Relaxed crystal structures

ZrO2 (Pbca), relaxed in r2SCAN0:
{"group": "Pbca", "cell": {"a": 5.071, "b": 10.046, "c": 5.238}, "sites": [["Zr", "8c", 0.2462, 0.1156, 0.0338], ["O", "8c", 0.0015, 0.0218, 0.739], ["O", "8c", 0.127, 0.7105, 0.3734]]}

CrZr15O32 (P1), relaxed in r2SCAN0:
{"group": "P1", "cell": {"a": 7.247, "b": 11.185, "c": 7.26, "alpha": 108.27, "beta": 88.15, "gamma": 71.91}, "sites": [["Cr", "1a", 0.457, 0.8864, 0.5855], ["Zr", "1a", 0.0526, 0.1129, 0.9134], ["Zr", "1a", 0.0882, 0.1118, 0.4532], ["Zr", "1a", 0.4194, 0.8831, 0.0453], ["Zr", "1a", 0.7997, 0.6175, 0.1671], ["Zr", "1a", 0.7, 0.3818, 0.3347], ["Zr", "1a", 0.6647, 0.3842, 0.8017], ["Zr", "1a", 0.8332, 0.6178, 0.6961], ["Zr", "1a", 0.9496, 0.8861, 0.0832], ["Zr", "1a", 0.5462, 0.1133, 0.4195], ["Zr", "1a", 0.5805, 0.1155, 0.95], ["Zr", "1a", 0.9129, 0.8838, 0.5494], ["Zr", "1a", 0.3055, 0.6194, 0.6645], ["Zr", "1a", 0.1971, 0.3869, 0.8364], ["Zr", "1a", 0.1641, 0.3851, 0.3032], ["Zr", "1a", 0.3359, 0.6204, 0.2013], ["O", "1a", 0.8783, 0.9781, 0.857], ["O", "1a", 0.6115, 0.0176, 0.6388], ["O", "1a", 0.8584, 0.022, 0.3823], ["O", "1a", 0.6384, 0.9786, 0.1202], ["O", "1a", 0.6188, 0.5224, 0.641], ["O", "1a", 0.8815, 0.4785, 0.8571], ["O", "1a", 0.6439, 0.4782, 0.1192], ["O", "1a", 0.8592, 0.521, 0.3806], ["O", "1a", 0.9792, 0.2888, 0.3966], ["O", "1a", 0.5227, 0.7078, 0.0962], ["O", "1a", 0.8843, 0.7148, 0.9789], ["O", "1a", 0.6018, 0.2897, 0.5217], ["O", "1a", 0.8947, 0.2062, 0.7297], ["O", "1a", 0.5966, 0.7925, 0.7571], ["O", "1a", 0.2265, 0.7894, 0.9], ["O", "1a", 0.2679, 0.2112, 0.605], ["O", "1a", 0.3834, 0.9708, 0.3645], ["O", "1a", 0.1248, 0.0223, 0.141], ["O", "1a", 0.3635, 0.0144, 0.8655], ["O", "1a", 0.1532, 0.9722, 0.6203], ["O", "1a", 0.1181, 0.5228, 0.1419], ["O", "1a", 0.3812, 0.4835, 0.3595], ["O", "1a", 0.1423, 0.4806, 0.6192], ["O", "1a", 0.3587, 0.5233, 0.8819], ["O", "1a", 0.4795, 0.2895, 0.8945], ["O", "1a", 0.0214, 0.7106, 0.6028], ["O", "1a", 0.394, 0.7244, 0.4818], ["O", "1a", 0.1073, 0.288, 0.0198], ["O", "1a", 0.3925, 0.2086, 0.2298], ["O", "1a", 0.0934, 0.7875, 0.2683], ["O", "1a", 0.7125, 0.7909, 0.408], ["O", "1a", 0.769, 0.2084, 0.1045]]}

Zr15GeO32 (P1), relaxed in r2SCAN0:
{"group": "P1", "cell": {"a": 7.22, "b": 11.195, "c": 7.294, "alpha": 107.62, "beta": 88.27, "gamma": 71.52}, "sites": [["Ge", "1a", 0.4657, 0.8707, 0.5509], ["Zr", "1a", 0.0558, 0.1153, 0.9256], ["Zr", "1a", 0.0883, 0.1112, 0.4596], ["Zr", "1a", 0.4138, 0.8866, 0.0439], ["Zr", "1a", 0.8011, 0.6132, 0.1599], ["Zr", "1a", 0.7006, 0.3805, 0.3344], ["Zr", "1a", 0.6677, 0.3821, 0.8012], ["Zr", "1a", 0.8297, 0.6196, 0.6956], ["Zr", "1a", 0.9488, 0.8851, 0.0891], ["Zr", "1a", 0.5464, 0.1156, 0.424], ["Zr", "1a", 0.579, 0.1141, 0.9542], ["Zr", "1a", 0.9085, 0.8835, 0.5537], ["Zr", "1a", 0.3048, 0.6184, 0.6647], ["Zr", "1a", 0.1978, 0.3848, 0.8358], ["Zr", "1a", 0.1642, 0.3866, 0.3053], ["Zr", "1a", 0.3368, 0.6178, 0.194], ["O", "1a", 0.8779, 0.9793, 0.8545], ["O", "1a", 0.5945, 0.0082, 0.6398], ["O", "1a", 0.8571, 0.0228, 0.3994], ["O", "1a", 0.6434, 0.9792, 0.129], ["O", "1a", 0.6183, 0.523, 0.6411], ["O", "1a", 0.8812, 0.4785, 0.8553], ["O", "1a", 0.6444, 0.4751, 0.1159], ["O", "1a", 0.8568, 0.5219, 0.3807], ["O", "1a", 0.9835, 0.2862, 0.3955], ["O", "1a", 0.5249, 0.7059, 0.0911], ["O", "1a", 0.8836, 0.7141, 0.9722], ["O", "1a", 0.6088, 0.2888, 0.5253], ["O", "1a", 0.902, 0.2045, 0.7321], ["O", "1a", 0.5848, 0.8007, 0.7488], ["O", "1a", 0.2258, 0.7883, 0.8987], ["O", "1a", 0.2698, 0.2107, 0.6052], ["O", "1a", 0.384, 0.9666, 0.3585], ["O", "1a", 0.1135, 0.0173, 0.1496], ["O", "1a", 0.3519, 0.0425, 0.9305], ["O", "1a", 0.181, 0.9711, 0.6349], ["O", "1a", 0.1194, 0.5231, 0.1388], ["O", "1a", 0.38, 0.4856, 0.3617], ["O", "1a", 0.14, 0.4813, 0.6201], ["O", "1a", 0.3597, 0.5207, 0.8782], ["O", "1a", 0.4829, 0.286, 0.8899], ["O", "1a", 0.021, 0.7097, 0.6016], ["O", "1a", 0.4024, 0.7181, 0.4664], ["O", "1a", 0.1002, 0.2951, 0.0262], ["O", "1a", 0.4006, 0.2176, 0.2438], ["O", "1a", 0.0934, 0.7877, 0.2719], ["O", "1a", 0.72, 0.7884, 0.395], ["O", "1a", 0.771, 0.2087, 0.1093]]}

Zr15GeO32 (P1), relaxed in PBEsol:
{"group": "P1", "cell": {"a": 7.233, "b": 11.197, "c": 7.304, "alpha": 107.63, "beta": 88.17, "gamma": 71.61}, "sites": [["Ge", "1a", 0.4665, 0.8709, 0.5521], ["Zr", "1a", 0.0549, 0.1153, 0.9244], ["Zr", "1a", 0.0884, 0.1118, 0.459], ["Zr", "1a", 0.4119, 0.8871, 0.0439], ["Zr", "1a", 0.8007, 0.6129, 0.1595], ["Zr", "1a", 0.7013, 0.3813, 0.3346], ["Zr", "1a", 0.6674, 0.3826, 0.7999], ["Zr", "1a", 0.8308, 0.6194, 0.6966], ["Zr", "1a", 0.9479, 0.8859, 0.0908], ["Zr", "1a", 0.5466, 0.1156, 0.422], ["Zr", "1a", 0.58, 0.1138, 0.9535], ["Zr", "1a", 0.9104, 0.8846, 0.5543], ["Zr", "1a", 0.304, 0.618, 0.6647], ["Zr", "1a", 0.1988, 0.3849, 0.8357], ["Zr", "1a", 0.1637, 0.3871, 0.304], ["Zr", "1a", 0.337, 0.6175, 0.1945], ["O", "1a", 0.8776, 0.9788, 0.8562], ["O", "1a", 0.5975, 0.0099, 0.6398], ["O", "1a", 0.8568, 0.0237, 0.3968], ["O", "1a", 0.6419, 0.9787, 0.1285], ["O", "1a", 0.6182, 0.5232, 0.6416], ["O", "1a", 0.8819, 0.478, 0.8542], ["O", "1a", 0.6451, 0.4746, 0.115], ["O", "1a", 0.8561, 0.5228, 0.3812], ["O", "1a", 0.9827, 0.2876, 0.3973], ["O", "1a", 0.5246, 0.7064, 0.0917], ["O", "1a", 0.8857, 0.7137, 0.9724], ["O", "1a", 0.6066, 0.2896, 0.5248], ["O", "1a", 0.8996, 0.2041, 0.7314], ["O", "1a", 0.5877, 0.8001, 0.7511], ["O", "1a", 0.225, 0.7892, 0.8979], ["O", "1a", 0.27, 0.2102, 0.6065], ["O", "1a", 0.3825, 0.9672, 0.3587], ["O", "1a", 0.1139, 0.019, 0.1494], ["O", "1a", 0.3519, 0.0415, 0.9246], ["O", "1a", 0.174, 0.9712, 0.6336], ["O", "1a", 0.1188, 0.5239, 0.1394], ["O", "1a", 0.3807, 0.4847, 0.3604], ["O", "1a", 0.1412, 0.4807, 0.6195], ["O", "1a", 0.3592, 0.5215, 0.879], ["O", "1a", 0.4824, 0.287, 0.892], ["O", "1a", 0.0215, 0.7094, 0.6002], ["O", "1a", 0.4035, 0.716, 0.4675], ["O", "1a", 0.0982, 0.2957, 0.0261], ["O", "1a", 0.3978, 0.2163, 0.2423], ["O", "1a", 0.096, 0.7887, 0.2724], ["O", "1a", 0.7227, 0.7887, 0.3932], ["O", "1a", 0.7705, 0.2083, 0.1105]]}

PbZr15O32 (P1), relaxed in r2SCAN0:
{"group": "P1", "cell": {"a": 7.3, "b": 11.269, "c": 7.307, "alpha": 108.21, "beta": 88.16, "gamma": 71.7}, "sites": [["Pb", "1a", 0.4555, 0.8816, 0.5753], ["Zr", "1a", 0.0479, 0.1166, 0.9206], ["Zr", "1a", 0.0794, 0.1173, 0.4518], ["Zr", "1a", 0.4152, 0.8845, 0.0476], ["Zr", "1a", 0.8032, 0.6142, 0.1608], ["Zr", "1a", 0.6967, 0.3854, 0.336], ["Zr", "1a", 0.6642, 0.3837, 0.8017], ["Zr", "1a", 0.8371, 0.6143, 0.6971], ["Zr", "1a", 0.9504, 0.8842, 0.084], ["Zr", "1a", 0.5485, 0.1164, 0.4176], ["Zr", "1a", 0.5823, 0.1155, 0.9532], ["Zr", "1a", 0.9212, 0.8844, 0.55], ["Zr", "1a", 0.3013, 0.615, 0.6651], ["Zr", "1a", 0.1986, 0.3831, 0.8352], ["Zr", "1a", 0.1638, 0.3849, 0.3019], ["Zr", "1a", 0.336, 0.6151, 0.195], ["O", "1a", 0.879, 0.9787, 0.8604], ["O", "1a", 0.6211, 0.0218, 0.6406], ["O", "1a", 0.8593, 0.0224, 0.3814], ["O", "1a", 0.6409, 0.9786, 0.1223], ["O", "1a", 0.6193, 0.5208, 0.6424], ["O", "1a", 0.8818, 0.4773, 0.8568], ["O", "1a", 0.6421, 0.4775, 0.1173], ["O", "1a", 0.8568, 0.5227, 0.381], ["O", "1a", 0.9781, 0.2904, 0.3945], ["O", "1a", 0.5219, 0.7105, 0.1057], ["O", "1a", 0.8976, 0.7091, 0.9767], ["O", "1a", 0.6058, 0.2891, 0.521], ["O", "1a", 0.8944, 0.2105, 0.7323], ["O", "1a", 0.6081, 0.7887, 0.7724], ["O", "1a", 0.2314, 0.7886, 0.8951], ["O", "1a", 0.2678, 0.2106, 0.6049], ["O", "1a", 0.3758, 0.98, 0.3558], ["O", "1a", 0.1173, 0.022, 0.1408], ["O", "1a", 0.3574, 0.0251, 0.8869], ["O", "1a", 0.1384, 0.9803, 0.6224], ["O", "1a", 0.1193, 0.5216, 0.1414], ["O", "1a", 0.3808, 0.4784, 0.3578], ["O", "1a", 0.1425, 0.4777, 0.6184], ["O", "1a", 0.3581, 0.5207, 0.8802], ["O", "1a", 0.4787, 0.2887, 0.8941], ["O", "1a", 0.0216, 0.7104, 0.6054], ["O", "1a", 0.3974, 0.7047, 0.4755], ["O", "1a", 0.1037, 0.2906, 0.0224], ["O", "1a", 0.3945, 0.2115, 0.2329], ["O", "1a", 0.1084, 0.7903, 0.2689], ["O", "1a", 0.7408, 0.7889, 0.3863], ["O", "1a", 0.7671, 0.2114, 0.1069]]}

HfZr15O32 (P1), relaxed in r2SCAN0:
{"group": "P1", "cell": {"a": 7.287, "b": 11.247, "c": 7.289, "alpha": 108.26, "beta": 88.15, "gamma": 71.75}, "sites": [["Hf", "1a", 0.4521, 0.8849, 0.5824], ["Zr", "1a", 0.0487, 0.1155, 0.9177], ["Zr", "1a", 0.0826, 0.1154, 0.4519], ["Zr", "1a", 0.4179, 0.8843, 0.0483], ["Zr", "1a", 0.8021, 0.6158, 0.1643], ["Zr", "1a", 0.6981, 0.3843, 0.3359], ["Zr", "1a", 0.6641, 0.3845, 0.8022], ["Zr", "1a", 0.8357, 0.6159, 0.6978], ["Zr", "1a", 0.9515, 0.8845, 0.0824], ["Zr", "1a", 0.5484, 0.1156, 0.4179], ["Zr", "1a", 0.5821, 0.1157, 0.9517], ["Zr", "1a", 0.9177, 0.8844, 0.5486], ["Zr", "1a", 0.3025, 0.6159, 0.6639], ["Zr", "1a", 0.1978, 0.3846, 0.836], ["Zr", "1a", 0.164, 0.3845, 0.3023], ["Zr", "1a", 0.3361, 0.6159, 0.1981], ["O", "1a", 0.8794, 0.9783, 0.8593], ["O", "1a", 0.6197, 0.0215, 0.6406], ["O", "1a", 0.8593, 0.0219, 0.3799], ["O", "1a", 0.6405, 0.9782, 0.1206], ["O", "1a", 0.6189, 0.5219, 0.6421], ["O", "1a", 0.8813, 0.4782, 0.8577], ["O", "1a", 0.6425, 0.4781, 0.1188], ["O", "1a", 0.858, 0.5218, 0.3812], ["O", "1a", 0.9785, 0.2895, 0.3953], ["O", "1a", 0.5218, 0.7101, 0.1037], ["O", "1a", 0.8945, 0.7108, 0.9785], ["O", "1a", 0.6048, 0.2895, 0.5216], ["O", "1a", 0.8945, 0.2101, 0.7319], ["O", "1a", 0.605, 0.7898, 0.7671], ["O", "1a", 0.2316, 0.7896, 0.8948], ["O", "1a", 0.2681, 0.2104, 0.6055], ["O", "1a", 0.3803, 0.9771, 0.3601], ["O", "1a", 0.1208, 0.0219, 0.141], ["O", "1a", 0.3594, 0.0215, 0.8789], ["O", "1a", 0.1417, 0.9776, 0.6205], ["O", "1a", 0.1188, 0.5219, 0.1421], ["O", "1a", 0.3813, 0.4784, 0.3578], ["O", "1a", 0.1423, 0.4783, 0.6188], ["O", "1a", 0.3579, 0.5219, 0.8811], ["O", "1a", 0.4786, 0.2895, 0.8951], ["O", "1a", 0.0215, 0.7105, 0.6047], ["O", "1a", 0.3949, 0.7114, 0.4783], ["O", "1a", 0.105, 0.2895, 0.0215], ["O", "1a", 0.3942, 0.2103, 0.2321], ["O", "1a", 0.1047, 0.7894, 0.268], ["O", "1a", 0.7303, 0.7897, 0.3952], ["O", "1a", 0.768, 0.2103, 0.1058]]}

Zr15SnO32 (P1), relaxed in r2SCAN0:
{"group": "P1", "cell": {"a": 7.279, "b": 11.236, "c": 7.288, "alpha": 108.18, "beta": 88.18, "gamma": 71.77}, "sites": [["Sn", "1a", 0.456, 0.8832, 0.5773], ["Zr", "1a", 0.0495, 0.1155, 0.919], ["Zr", "1a", 0.0824, 0.1156, 0.4533], ["Zr", "1a", 0.4166, 0.8844, 0.0472], ["Zr", "1a", 0.8022, 0.6155, 0.1631], ["Zr", "1a", 0.6981, 0.3841, 0.3356], ["Zr", "1a", 0.6644, 0.3842, 0.8021], ["Zr", "1a", 0.8351, 0.6162, 0.697], ["Zr", "1a", 0.9502, 0.885, 0.0839], ["Zr", "1a", 0.548, 0.1158, 0.4186], ["Zr", "1a", 0.5809, 0.1155, 0.9523], ["Zr", "1a", 0.919, 0.8843, 0.5499], ["Zr", "1a", 0.303, 0.6167, 0.6644], ["Zr", "1a", 0.1979, 0.3846, 0.8357], ["Zr", "1a", 0.1637, 0.3852, 0.3028], ["Zr", "1a", 0.3362, 0.6168, 0.1972], ["O", "1a", 0.8784, 0.9789, 0.8594], ["O", "1a", 0.6164, 0.0191, 0.6398], ["O", "1a", 0.8586, 0.0224, 0.3825], ["O", "1a", 0.6398, 0.9786, 0.1221], ["O", "1a", 0.6189, 0.5217, 0.6418], ["O", "1a", 0.8817, 0.4778, 0.8567], ["O", "1a", 0.6428, 0.4777, 0.1181], ["O", "1a", 0.8579, 0.522, 0.381], ["O", "1a", 0.9785, 0.2898, 0.3959], ["O", "1a", 0.5224, 0.7091, 0.1009], ["O", "1a", 0.8929, 0.7114, 0.9774], ["O", "1a", 0.6045, 0.2895, 0.5218], ["O", "1a", 0.8945, 0.2091, 0.7318], ["O", "1a", 0.6033, 0.7907, 0.7653], ["O", "1a", 0.2295, 0.7894, 0.8963], ["O", "1a", 0.2682, 0.2105, 0.6051], ["O", "1a", 0.3799, 0.9748, 0.3608], ["O", "1a", 0.1201, 0.022, 0.1424], ["O", "1a", 0.3584, 0.0223, 0.8812], ["O", "1a", 0.1447, 0.9771, 0.6223], ["O", "1a", 0.1189, 0.5222, 0.1415], ["O", "1a", 0.381, 0.48, 0.3584], ["O", "1a", 0.1424, 0.4789, 0.6188], ["O", "1a", 0.3583, 0.5216, 0.8806], ["O", "1a", 0.479, 0.2889, 0.8943], ["O", "1a", 0.0215, 0.7105, 0.6043], ["O", "1a", 0.3953, 0.7125, 0.4771], ["O", "1a", 0.1042, 0.2903, 0.0221], ["O", "1a", 0.3934, 0.2104, 0.2327], ["O", "1a", 0.1033, 0.7895, 0.2684], ["O", "1a", 0.7307, 0.7892, 0.3936], ["O", "1a", 0.7674, 0.2103, 0.1071]]}

Zr15VO32 (P1), relaxed in r2SCAN0:
{"group": "P1", "cell": {"a": 7.25, "b": 11.191, "c": 7.271, "alpha": 108.27, "beta": 88.14, "gamma": 71.83}, "sites": [["V", "1a", 0.4632, 0.8793, 0.586], ["Zr", "1a", 0.0544, 0.1121, 0.9122], ["Zr", "1a", 0.0894, 0.1115, 0.4527], ["Zr", "1a", 0.4186, 0.8851, 0.048], ["Zr", "1a", 0.7994, 0.6173, 0.1664], ["Zr", "1a", 0.7001, 0.3814, 0.3344], ["Zr", "1a", 0.6651, 0.3835, 0.8015], ["Zr", "1a", 0.8355, 0.6157, 0.6962], ["Zr", "1a", 0.9507, 0.8858, 0.0827], ["Zr", "1a", 0.5474, 0.1125, 0.4195], ["Zr", "1a", 0.5815, 0.1149, 0.9495], ["Zr", "1a", 0.9162, 0.8856, 0.5505], ["Zr", "1a", 0.3046, 0.6182, 0.665], ["Zr", "1a", 0.1976, 0.3856, 0.8365], ["Zr", "1a", 0.1645, 0.3843, 0.3024], ["Zr", "1a", 0.3356, 0.619, 0.1993], ["O", "1a", 0.8804, 0.9779, 0.858], ["O", "1a", 0.6165, 0.019, 0.6398], ["O", "1a", 0.8597, 0.0217, 0.3808], ["O", "1a", 0.6402, 0.9782, 0.1192], ["O", "1a", 0.6185, 0.523, 0.6422], ["O", "1a", 0.8817, 0.4782, 0.858], ["O", "1a", 0.6435, 0.4785, 0.1193], ["O", "1a", 0.8582, 0.5218, 0.3808], ["O", "1a", 0.9794, 0.2893, 0.397], ["O", "1a", 0.5224, 0.7082, 0.0967], ["O", "1a", 0.8856, 0.714, 0.9785], ["O", "1a", 0.6022, 0.2899, 0.5221], ["O", "1a", 0.8957, 0.2071, 0.7299], ["O", "1a", 0.5992, 0.7923, 0.7563], ["O", "1a", 0.2284, 0.7893, 0.8985], ["O", "1a", 0.2688, 0.211, 0.6056], ["O", "1a", 0.3836, 0.9729, 0.361], ["O", "1a", 0.1239, 0.0224, 0.1406], ["O", "1a", 0.3643, 0.0149, 0.8681], ["O", "1a", 0.1515, 0.9724, 0.6182], ["O", "1a", 0.118, 0.5225, 0.1419], ["O", "1a", 0.3808, 0.4835, 0.3598], ["O", "1a", 0.1422, 0.4801, 0.6193], ["O", "1a", 0.3578, 0.5232, 0.8818], ["O", "1a", 0.4796, 0.29, 0.8956], ["O", "1a", 0.0205, 0.7108, 0.6027], ["O", "1a", 0.394, 0.7238, 0.482], ["O", "1a", 0.1077, 0.288, 0.02], ["O", "1a", 0.3937, 0.2092, 0.2307], ["O", "1a", 0.095, 0.7869, 0.2676], ["O", "1a", 0.7105, 0.7936, 0.4068], ["O", "1a", 0.7696, 0.2089, 0.104]]}

Zr15TiO32 (P1), relaxed in r2SCAN0:
{"group": "P1", "cell": {"a": 7.259, "b": 11.191, "c": 7.272, "alpha": 108.22, "beta": 88.16, "gamma": 71.84}, "sites": [["Ti", "1a", 0.4538, 0.8811, 0.5857], ["Zr", "1a", 0.052, 0.1129, 0.9145], ["Zr", "1a", 0.0872, 0.1121, 0.4531], ["Zr", "1a", 0.4182, 0.8849, 0.0482], ["Zr", "1a", 0.8002, 0.6175, 0.1664], ["Zr", "1a", 0.6994, 0.382, 0.3349], ["Zr", "1a", 0.6649, 0.3838, 0.8019], ["Zr", "1a", 0.8349, 0.6165, 0.6964], ["Zr", "1a", 0.9506, 0.8855, 0.0831], ["Zr", "1a", 0.5473, 0.113, 0.4199], ["Zr", "1a", 0.5808, 0.1147, 0.9498], ["Zr", "1a", 0.913, 0.8847, 0.5495], ["Zr", "1a", 0.3035, 0.6173, 0.6657], ["Zr", "1a", 0.1968, 0.3851, 0.8366], ["Zr", "1a", 0.1642, 0.3844, 0.3029], ["Zr", "1a", 0.3357, 0.618, 0.1973], ["O", "1a", 0.8793, 0.9776, 0.8581], ["O", "1a", 0.6153, 0.0198, 0.6405], ["O", "1a", 0.8589, 0.0218, 0.3813], ["O", "1a", 0.6395, 0.978, 0.1203], ["O", "1a", 0.6175, 0.5236, 0.6422], ["O", "1a", 0.8813, 0.478, 0.8569], ["O", "1a", 0.6429, 0.4783, 0.1194], ["O", "1a", 0.8583, 0.5215, 0.3811], ["O", "1a", 0.9787, 0.2891, 0.3968], ["O", "1a", 0.523, 0.7079, 0.0959], ["O", "1a", 0.8896, 0.7128, 0.9774], ["O", "1a", 0.6021, 0.2901, 0.5225], ["O", "1a", 0.8948, 0.2077, 0.7307], ["O", "1a", 0.6014, 0.793, 0.7577], ["O", "1a", 0.2292, 0.7896, 0.8972], ["O", "1a", 0.2681, 0.2106, 0.6058], ["O", "1a", 0.3828, 0.9725, 0.3627], ["O", "1a", 0.1228, 0.022, 0.1418], ["O", "1a", 0.3613, 0.0171, 0.8725], ["O", "1a", 0.1495, 0.9739, 0.6201], ["O", "1a", 0.1182, 0.5224, 0.1419], ["O", "1a", 0.3804, 0.4838, 0.3603], ["O", "1a", 0.1422, 0.4794, 0.6193], ["O", "1a", 0.3573, 0.523, 0.882], ["O", "1a", 0.4786, 0.29, 0.8961], ["O", "1a", 0.0228, 0.7102, 0.6023], ["O", "1a", 0.3974, 0.7231, 0.4812], ["O", "1a", 0.106, 0.2886, 0.021], ["O", "1a", 0.3932, 0.2095, 0.2318], ["O", "1a", 0.0995, 0.7881, 0.2683], ["O", "1a", 0.7193, 0.7914, 0.4008], ["O", "1a", 0.7686, 0.2089, 0.1049]]}
